Relaxed surfaces of Y2SeO5 (P21/m)

Miller indices refer to the conventional cell with roughly a = 5.4 Å, b = 5.6 Å, c = 8.1 Å, beta = 105.4°. A slab's termination, or an adsorbate's site, needn't be the most stable one. Unless it was free, the lattice is the bulk crystal's, which may come from another functional.

A (001) slab (20 O, 4 Se and 8 Y atoms), relaxed in r2SCAN+rVV10:
32
Lattice="5.428 0 0 0 5.5904 0 0 0 30.0988" pbc="T T F"
Se 0.351 4.193 7.651
O 1.941 4.193 8.173
O 5.036 2.924 8.538
O 5.036 5.462 8.538
Y 3.405 4.193 9.969
Y 0.409 1.398 10.089
O 1.94 0.002 10.912
O 1.94 2.793 10.912
O 4.601 2.799 11.321
O 4.601 5.586 11.321
Y 0.704 4.193 12.15
Y 3.135 1.398 12.259
O 1.516 0.138 13.679
O 1.516 2.657 13.679
O 4.608 1.398 14.068
Se 0.782 1.398 14.591
Se 3.6 4.193 15.508
O 5.202 4.193 16.03
O 2.866 2.934 16.42
O 2.866 5.452 16.42
Y 1.247 4.193 17.84
Y 3.679 1.398 17.948
O 5.209 0.004 18.778
O 5.209 2.791 18.778
O 2.443 2.798 19.187
O 2.443 5.588 19.187
Y 3.973 4.193 20.01
Y 0.978 1.398 20.13
O 4.774 0.129 21.561
O 4.774 2.666 21.561
O 2.441 1.398 21.926
Se 4.031 1.398 22.448

A (001) slab (30 O, 6 Se and 12 Y atoms), relaxed in r2SCAN+rVV10 with the first 20 atoms held:
48
Lattice="5.428 0 0 0 5.5904 0 0 0 37.9522" pbc="T T F"
O 4.607 1.398 14.075
Se 0.782 1.398 14.595
Se 3.601 4.193 15.503
O 5.204 4.193 16.024
O 2.867 2.934 16.416
O 2.867 5.452 16.416
Y 1.248 4.193 17.834
Y 3.679 1.398 17.944
O 5.209 0.004 18.768
O 5.209 2.792 18.768
O 2.443 2.799 19.184
O 2.443 5.587 19.184
Y 3.973 4.193 20.008
Y 0.976 1.398 20.118
O 4.785 0.139 21.536
O 4.785 2.657 21.536
O 2.449 1.398 21.928
Se 4.052 1.398 22.449
Se 1.443 4.193 23.357
O 3.046 4.193 23.877
Se 0.35 4.193 7.656
O 1.94 4.193 8.177
O 5.035 2.924 8.543
O 5.035 5.461 8.543
Y 3.404 4.193 9.973
Y 0.408 1.398 10.093
O 1.939 0.002 10.916
O 1.939 2.793 10.916
O 4.6 2.8 11.326
O 4.6 5.586 11.326
Y 0.703 4.193 12.154
Y 3.133 1.398 12.263
O 1.516 0.139 13.682
O 1.516 2.657 13.682
O 0.709 2.934 24.27
O 0.709 5.452 24.27
Y 4.519 4.193 25.689
Y 1.521 1.398 25.798
O 3.052 0.004 26.626
O 3.052 2.791 26.626
O 0.286 2.798 27.036
O 0.286 5.588 27.036
Y 1.817 4.193 27.859
Y 4.249 1.398 27.979
O 2.617 0.129 29.41
O 2.617 2.666 29.41
O 0.284 1.398 29.775
Se 1.874 1.398 30.297
